Relaxed crystal structures

SrZnAl2S5 (I4/mcm), relaxed in r2SCAN:
{"group": "I4/mcm", "cell": {"a": 6.388, "c": 17.794}, "sites": [["Sr", "4b", 0, 0.5, 0.25], ["Zn", "4d", 0, 0.5, 0], ["Al", "8f", 0, 0, 0.1205], ["S", "4a", 0, 0, 0.25], ["S", "16l", 0.1861, 0.6861, 0.098]]}

SrZnAl2S5 (P212121), relaxed in r2SCAN:
{"group": "P2_12_12_1", "cell": {"a": 10.866, "b": 12.862, "c": 5.882}, "sites": [["Sr", "4a", 0.1086, 0.0912, 0.2147], ["Al", "4a", 0.4835, 0.1977, 0.3465], ["Al", "4a", 0.3125, 0.2867, 0.8331], ["Zn", "4a", 0.349, 0.4609, 0.3339], ["S", "4a", 0.4807, 0.2011, 0.7302], ["S", "4a", 0.3141, 0.2855, 0.2214], ["S", "4a", 0.3334, 0.4536, 0.7323], ["S", "4a", 0.1449, 0.1993, 0.7396], ["S", "4a", 0.0428, 0.9677, 0.7474]]}

SrZnAl2S5 (P212121), relaxed in r2SCAN:
{"group": "P2_12_12_1", "cell": {"a": 9.554, "b": 14.628, "c": 6.022}, "sites": [["Sr", "4a", 0.4669, 0.3447, 0.4461], ["Al", "4a", 0.4569, 0.0522, 0.5669], ["Al", "4a", 0.3095, 0.1496, 0.0725], ["Zn", "4a", 0.7116, 0.0826, 0.0686], ["S", "4a", 0.4843, 0.0559, -0.0579], ["S", "4a", 0.3156, 0.1646, 0.4454], ["S", "4a", 0.1225, 0.0796, 0.9391], ["S", "4a", 0.6844, 0.0594, 0.4575], ["S", "4a", 0.35, 0.2912, 0.9578]]}

SrZnAl2S5 (C222), relaxed in r2SCAN:
{"group": "C222", "cell": {"a": 10.501, "b": 10.514, "c": 29.322}, "sites": [["Sr", "4k", 0.25, 0.25, 0.0503], ["Sr", "4k", 0.25, 0.25, 0.85], ["Sr", "4k", 0.25, 0.25, 0.2519], ["Sr", "4k", 0.25, 0.25, 0.6615], ["Al", "4i", 0, 0, 0.0504], ["Al", "4i", 0, 0, 0.1514], ["Al", "4i", 0, 0, 0.252], ["Al", "4i", 0, 0, 0.356], ["Al", "4j", 0, 0.5, 0.0504], ["Al", "4j", 0, 0.5, 0.1514], ["Al", "4j", 0, 0.5, 0.2522], ["Al", "4j", 0, 0.5, 0.3567], ["Zn", "8l", 0.1053, 0.1422, 0.4493], ["Zn", "8l", 0.353, 0.8888, 0.4542], ["S", "4e", 0.1626, 0, 0], ["S", "4g", 0, 0.6624, 0], ["S", "8l", 0.0007, 0.1623, 0.1008], ["S", "8l", 0.6624, -0.0007, 0.1008], ["S", "8l", 0.1629, -0.0021, 0.2016], ["S", "8l", 0.5021, 0.1626, 0.2017], ["S", "8l", 0.0066, 0.159, 0.303], ["S", "8l", 0.6589, -0.0072, 0.3033], ["S", "8l", 0.182, -0.0047, 0.3998], ["S", "8l", 0.5165, 0.1849, 0.3993], ["S", "2d", 0, 0, 0.5], ["S", "2c", 0.5, 0, 0.5], ["S", "4k", 0.25, 0.25, 0.496]]}

SrZnAl2S5 (C2/m), relaxed in r2SCAN:
{"group": "C2/m", "cell": {"a": 7.581, "b": 18.818, "c": 6.05, "beta": 90.98}, "sites": [["Sr", "4g", 0, 0.3605, 0], ["Al", "4g", 0, 0.152, 0], ["Al", "4h", 0, 0.1604, 0.5], ["Zn", "4i", 0.3368, 0, 0.3868], ["S", "4i", 0.3834, 0, 0.7601], ["S", "8j", 0.1659, 0.0974, 0.2616], ["S", "8j", 0.1613, 0.2161, 0.7633]]}

SrZnAl2S5 (P21), relaxed in r2SCAN:
{"group": "P2_1", "cell": {"a": 7.254, "b": 5.964, "c": 37.819, "beta": 89.83}, "sites": [["Sr", "2a", 0.7562, 0.0591, 0.1499], ["Sr", "2a", 0.2537, 0.5596, 0.2497], ["Sr", "2a", 0.7521, 0.06, 0.3501], ["Sr", "2a", 0.2507, 0.56, 0.45], ["Zn", "2a", 0.0732, 0.9152, 0.0275], ["Zn", "2a", 0.4232, 0.4091, 0.0282], ["Zn", "2a", 0.5999, 0.9203, 0.0639], ["Zn", "2a", 0.8972, 0.4259, 0.0666], ["Al", "2a", 0.2561, 0.0585, 0.1506], ["Al", "2a", 0.255, 0.5583, 0.1483], ["Al", "2a", 0.7535, 0.0595, 0.2502], ["Al", "2a", 0.7537, 0.5595, 0.2502], ["Al", "2a", 0.2521, 0.0603, 0.3499], ["Al", "2a", 0.2521, 0.5603, 0.3499], ["Al", "2a", 0.7507, 0.06, 0.45], ["Al", "2a", 0.7507, 0.56, 0.45], ["S", "2a", 0.0995, 0.302, 0.0232], ["S", "2a", 0.3974, 0.7962, 0.022], ["S", "2a", 0.6009, 0.2973, 0.0769], ["S", "2a", 0.8985, 0.8051, 0.0764], ["S", "2a", 0.0829, 0.305, 0.1195], ["S", "2a", 0.4288, 0.8132, 0.1197], ["S", "2a", 0.0902, 0.8048, 0.1811], ["S", "2a", 0.419, 0.3136, 0.1812], ["S", "2a", 0.5897, 0.8101, 0.2182], ["S", "2a", 0.9186, 0.3088, 0.2182], ["S", "2a", 0.5876, 0.3095, 0.282], ["S", "2a", 0.9187, 0.8098, 0.282], ["S", "2a", 0.0878, 0.3104, 0.318], ["S", "2a", 0.4174, 0.81, 0.3179], ["S", "2a", 0.087, 0.81, 0.382], ["S", "2a", 0.4164, 0.3106, 0.382], ["S", "2a", 0.5864, 0.8103, 0.418], ["S", "2a", 0.9159, 0.3098, 0.418], ["S", "2a", 0.5855, 0.3097, 0.482], ["S", "2a", 0.915, 0.8102, 0.482]]}

SrZnAl2S5 (Pna21), relaxed in r2SCAN:
{"group": "Pna2_1", "cell": {"a": 6.918, "b": 20.418, "c": 6.274}, "sites": [["Sr", "4a", 0.6012, 0.1733, 0.28], ["Zn", "4a", 0.3365, 0.0049, 0.7095], ["Al", "4a", 0.1461, 0.092, 0.1865], ["Al", "4a", 0.1907, 0.1976, 0.7081], ["S", "4a", 0.3499, 0.015, 0.0728], ["S", "4a", 0.264, 0.1046, 0.53], ["S", "4a", 0.8489, 0.0788, 0.0771], ["S", "4a", 0.2247, 0.1955, 0.0602], ["S", "4a", 0.8972, 0.2256, 0.5772]]}

SrZnAl2S5 (Pna21), relaxed in r2SCAN:
{"group": "Pna2_1", "cell": {"a": 6.884, "b": 20.951, "c": 6.272}, "sites": [["Sr", "4a", 0.6087, 0.1875, 0.28], ["Al", "4a", 0.3396, 0.005, 0.674], ["Al", "4a", 0.1516, 0.0929, 0.1815], ["Zn", "4a", 0.2014, 0.2017, 0.705], ["S", "4a", 0.3507, 0.0137, 0.0395], ["S", "4a", 0.2702, 0.0988, 0.5197], ["S", "4a", 0.8428, 0.0777, 0.0804], ["S", "4a", 0.2303, 0.1893, 0.0632], ["S", "4a", 0.9038, 0.2225, 0.5694]]}

SrZnAl2S5 (Pna21), relaxed in r2SCAN:
{"group": "Pna2_1", "cell": {"a": 6.836, "b": 20.504, "c": 6.272}, "sites": [["Sr", "4a", 0.6003, 0.1766, 0.28], ["Al", "4a", 0.3485, 0.0069, 0.6953], ["Zn", "4a", 0.1339, 0.0901, 0.1911], ["Al", "4a", 0.1938, 0.1983, 0.7218], ["S", "4a", 0.3446, 0.0079, 0.0573], ["S", "4a", 0.2644, 0.1041, 0.5435], ["S", "4a", 0.827, 0.0748, 0.0692], ["S", "4a", 0.2187, 0.1957, 0.07], ["S", "4a", 0.8986, 0.2253, 0.5832]]}

SrZnAl2S5 (P21212), relaxed in r2SCAN:
{"group": "P2_12_12", "cell": {"a": 7.309, "b": 5.96, "c": 37.778}, "sites": [["Sr", "2b", 0.5, 0, 0.1481], ["Sr", "2b", 0, 0.5, 0.2507], ["Sr", "2b", 0.5, 0, 0.3501], ["Sr", "2b", 0, 0.5, 0.4501], ["Zn", "4c", 0.208, 0.1439, 0.0273], ["Zn", "4c", 0.6697, 0.3588, 0.0674], ["Al", "2a", 0, 0, 0.1525], ["Al", "2b", 0, 0.5, 0.1503], ["Al", "2b", 0.5, 0, 0.2502], ["Al", "2a", 0.5, 0.5, 0.2503], ["Al", "2a", 0, 0, 0.3503], ["Al", "2b", 0, 0.5, 0.3503], ["Al", "2b", 0.5, 0, 0.4501], ["Al", "2a", 0.5, 0.5, 0.4501], ["S", "4c", 0.139, 0.7649, 0.0235], ["S", "4c", 0.6378, 0.7426, 0.0775], ["S", "4c", 0.1688, 0.754, 0.1211], ["S", "4c", 0.1656, 0.2535, 0.1825], ["S", "4c", 0.6638, 0.2498, 0.2183], ["S", "4c", 0.6641, 0.7505, 0.2823], ["S", "4c", 0.1639, 0.7497, 0.3183], ["S", "4c", 0.1641, 0.2501, 0.3823], ["S", "4c", 0.664, 0.2498, 0.4181], ["S", "4c", 0.6639, 0.7502, 0.4821]]}

SrZnAl2S5 (P21/c), relaxed in r2SCAN:
{"group": "P2_1/n", "cell": {"a": 7.404, "b": 6.074, "c": 19.295, "beta": 90}, "sites": [["Sr", "4e", 0.5012, -0.0181, 0.1633], ["Al", "4e", 0.0018, -0.0059, 0.1519], ["Zn", "4e", 0.0018, 0.4933, 0.1515], ["Al", "4e", 0.336, 0.3669, 0.0012], ["S", "4e", 0.3733, 0.7359, 0.0041], ["S", "4e", 0.1927, 0.2387, 0.0967], ["S", "4e", 0.8193, 0.749, 0.0933], ["S", "4e", 0.1636, 0.7538, 0.212], ["S", "4e", 0.833, 0.2329, 0.2097]]}

SrZnAl2S5 (Pna21), relaxed in r2SCAN:
{"group": "Pna2_1", "cell": {"a": 9.233, "b": 14.582, "c": 6.142}, "sites": [["Sr", "4a", 0.2536, 0.3388, 0.42], ["Al", "4a", 0.2256, 0.0532, 0.4267], ["Al", "4a", 0.0454, 0.1541, -0.0743], ["Zn", "4a", 0.4516, 0.0823, -0.0691], ["S", "4a", 0.2116, 0.054, 1.055], ["S", "4a", 0.0873, 0.1667, 0.5645], ["S", "4a", 0.8251, 0.0937, 0.9796], ["S", "4a", 0.4563, 0.0639, 0.552], ["S", "4a", 0.0115, 0.2843, 1.105]]}

SrZnAl2S5 (Pna21), relaxed in r2SCAN:
{"group": "Pna2_1", "cell": {"a": 9.324, "b": 14.408, "c": 6.135}, "sites": [["Sr", "4a", 0.2737, 0.3416, 0.42], ["Zn", "4a", 0.213, 0.0533, 0.4281], ["Al", "4a", 0.0477, 0.1601, 0.908], ["Al", "4a", 0.4462, 0.0772, 0.9411], ["S", "4a", 0.2137, 0.0574, 0.0374], ["S", "4a", 0.0925, 0.1795, 0.5557], ["S", "4a", 0.8323, 0.0999, 0.9634], ["S", "4a", 0.4615, 0.0609, 0.5701], ["S", "4a", 0.0177, 0.2927, 0.1018]]}

SrZnAl2S5 (Pna21), relaxed in r2SCAN:
{"group": "Pna2_1", "cell": {"a": 12.825, "b": 10.932, "c": 5.881}, "sites": [["Sr", "4a", 0.0923, 0.8547, 0.2], ["Al", "4a", 0.1947, 0.2284, 0.2892], ["Al", "4a", 0.286, 0.0592, 0.7792], ["Zn", "4a", 0.4581, 0.0975, 0.2821], ["S", "4a", 0.1988, 0.2249, 0.6731], ["S", "4a", 0.2827, 0.0598, 0.1675], ["S", "4a", 0.4537, 0.0825, 0.6813], ["S", "4a", 0.2059, 0.8881, 0.6833], ["S", "4a", 0.9727, 0.7918, 0.6991]]}

SrZnAl2S5 (P21), relaxed in r2SCAN:
{"group": "P2_1", "cell": {"a": 7.446, "b": 5.845, "c": 40.216, "beta": 87.64}, "sites": [["Sr", "2a", 0.8224, 0, 0.1745], ["Sr", "2a", 0.3021, 0.5018, 0.2644], ["Sr", "2a", 0.7813, 0.0018, 0.3596], ["Sr", "2a", 0.2604, 0.5019, 0.453], ["Zn", "2a", 0.8704, 0.7506, 0.0268], ["Zn", "2a", 0.3686, 0.7465, 0.0245], ["Zn", "2a", 0.1136, 0.1967, 0.0584], ["Zn", "2a", 0.6115, 0.1875, 0.0568], ["Al", "2a", 0.3239, 0.0007, 0.1703], ["Al", "2a", 0.3244, 0.5025, 0.1686], ["Al", "2a", 0.8018, 0.0019, 0.2665], ["Al", "2a", 0.8019, 0.502, 0.2663], ["Al", "2a", 0.2814, 0.0019, 0.3592], ["Al", "2a", 0.2814, 0.5019, 0.3591], ["Al", "2a", 0.7604, 0.0019, 0.4532], ["Al", "2a", 0.7604, 0.5019, 0.4532], ["S", "2a", 0.1187, 0.5, 0.022], ["S", "2a", 0.6214, 0.5022, 0.0235], ["S", "2a", 0.8594, -0.0009, 0.0723], ["S", "2a", 0.3591, -0.0089, 0.0686], ["S", "2a", 0.1548, 0.2482, 0.1415], ["S", "2a", 0.5095, 0.7555, 0.1428], ["S", "2a", 0.1503, 0.7478, 0.1996], ["S", "2a", 0.4801, 0.2553, 0.2], ["S", "2a", 0.6455, 0.7527, 0.2361], ["S", "2a", 0.971, 0.2511, 0.236], ["S", "2a", 0.631, 0.2524, 0.2962], ["S", "2a", 0.9601, 0.7515, 0.2961], ["S", "2a", 0.1253, 0.2518, 0.3289], ["S", "2a", 0.4509, 0.7519, 0.3289], ["S", "2a", 0.1121, 0.7517, 0.3895], ["S", "2a", 0.437, 0.2521, 0.3895], ["S", "2a", 0.6044, 0.752, 0.4229], ["S", "2a", 0.9299, 0.2518, 0.4229], ["S", "2a", 0.5908, 0.2519, 0.4834], ["S", "2a", 0.9165, 0.7519, 0.4834]]}

SrZnAl2S5 (P21), relaxed in r2SCAN:
{"group": "P2_1", "cell": {"a": 7.226, "b": 5.94, "c": 9.508, "beta": 93.92}, "sites": [["Sr", "2a", 0.1193, 0.75, 0.1734], ["Al", "2a", 0.5435, 0.3492, 0.1008], ["Al", "2a", 0.3581, 0.3178, 0.4516], ["Zn", "2a", 0.8752, 0.3136, 0.3954], ["S", "2a", 0.3041, 0.2323, 0.2257], ["S", "2a", 0.8459, 0.258, 0.1551], ["S", "2a", 0.5275, 0.7271, 0.1178], ["S", "2a", 0.3618, 0.6997, 0.461], ["S", "2a", 0.8866, 0.7089, 0.4344]]}

BaZnAl2S5 (P21), relaxed in r2SCAN:
{"group": "P2_1", "cell": {"a": 7.511, "b": 5.969, "c": 39.008, "beta": 89.83}, "sites": [["Ba", "2a", 0.7559, 0.0591, 0.1462], ["Ba", "2a", 0.2537, 0.5602, 0.2467], ["Ba", "2a", 0.7522, 0.0603, 0.3483], ["Ba", "2a", 0.2507, 0.5603, 0.4494], ["Zn", "2a", 0.065, 0.9119, 0.0262], ["Zn", "2a", 0.4304, 0.4062, 0.0268], ["Zn", "2a", 0.5988, 0.9127, 0.0614], ["Zn", "2a", 0.8989, 0.4177, 0.0639], ["Al", "2a", 0.2556, 0.0602, 0.1459], ["Al", "2a", 0.2549, 0.5601, 0.1442], ["Al", "2a", 0.7537, 0.0604, 0.2473], ["Al", "2a", 0.7537, 0.5604, 0.2473], ["Al", "2a", 0.2522, 0.0604, 0.3481], ["Al", "2a", 0.2522, 0.5604, 0.3481], ["Al", "2a", 0.7507, 0.0604, 0.4494], ["Al", "2a", 0.7507, 0.5604, 0.4494], ["S", "2a", 0.1028, 0.2968, 0.0228], ["S", "2a", 0.3949, 0.7917, 0.0217], ["S", "2a", 0.6087, 0.2913, 0.0732], ["S", "2a", 0.8904, 0.7975, 0.0727], ["S", "2a", 0.0903, 0.3085, 0.1156], ["S", "2a", 0.4197, 0.8133, 0.1155], ["S", "2a", 0.0988, 0.8072, 0.1764], ["S", "2a", 0.4109, 0.3141, 0.1763], ["S", "2a", 0.5968, 0.811, 0.2159], ["S", "2a", 0.9113, 0.3098, 0.2159], ["S", "2a", 0.5949, 0.31, 0.2785], ["S", "2a", 0.9115, 0.8108, 0.2785], ["S", "2a", 0.095, 0.3108, 0.3168], ["S", "2a", 0.4103, 0.8099, 0.3168], ["S", "2a", 0.0943, 0.8099, 0.3795], ["S", "2a", 0.4092, 0.3108, 0.3795], ["S", "2a", 0.5936, 0.8108, 0.4181], ["S", "2a", 0.9088, 0.3099, 0.4181], ["S", "2a", 0.5926, 0.3099, 0.4807], ["S", "2a", 0.9079, 0.8108, 0.4807]]}

BaZnAl2S5 (Pna21), relaxed in r2SCAN:
{"group": "Pna2_1", "cell": {"a": 9.518, "b": 14.78, "c": 6.178}, "sites": [["Ba", "4a", 0.2567, 0.3395, 0.42], ["Al", "4a", 0.2248, 0.0502, 0.4149], ["Al", "4a", 0.0507, 0.1529, -0.0885], ["Zn", "4a", 0.4518, 0.0832, -0.0832], ["S", "4a", 0.2186, 0.0596, 1.0457], ["S", "4a", 0.0915, 0.1614, 0.5523], ["S", "4a", 0.8357, 0.0935, 0.9602], ["S", "4a", 0.4487, 0.0581, 0.5405], ["S", "4a", 0.0196, 0.2842, 1.0779]]}

SrZnAl2S5 (P21/c), relaxed in r2SCAN:
{"group": "P2_1/c", "cell": {"a": 9.48, "b": 11.804, "c": 7.56, "beta": 102.03}, "sites": [["Sr", "4e", 0.2396, 0.0704, 0.032], ["Zn", "4e", 0.2482, 0.7444, 0.3082], ["Al", "4e", 0.0354, 0.1193, 0.5284], ["Al", "4e", 0.3998, 0.0186, 0.6329], ["S", "4e", 0.015, 0.0125, 0.2777], ["S", "4e", 0.1023, 0.7264, 0.5243], ["S", "4e", 0.2631, 0.1744, 0.6522], ["S", "4e", 0.369, 0.5724, 0.862], ["S", "4e", 0.4117, 0.601, 0.3626]]}
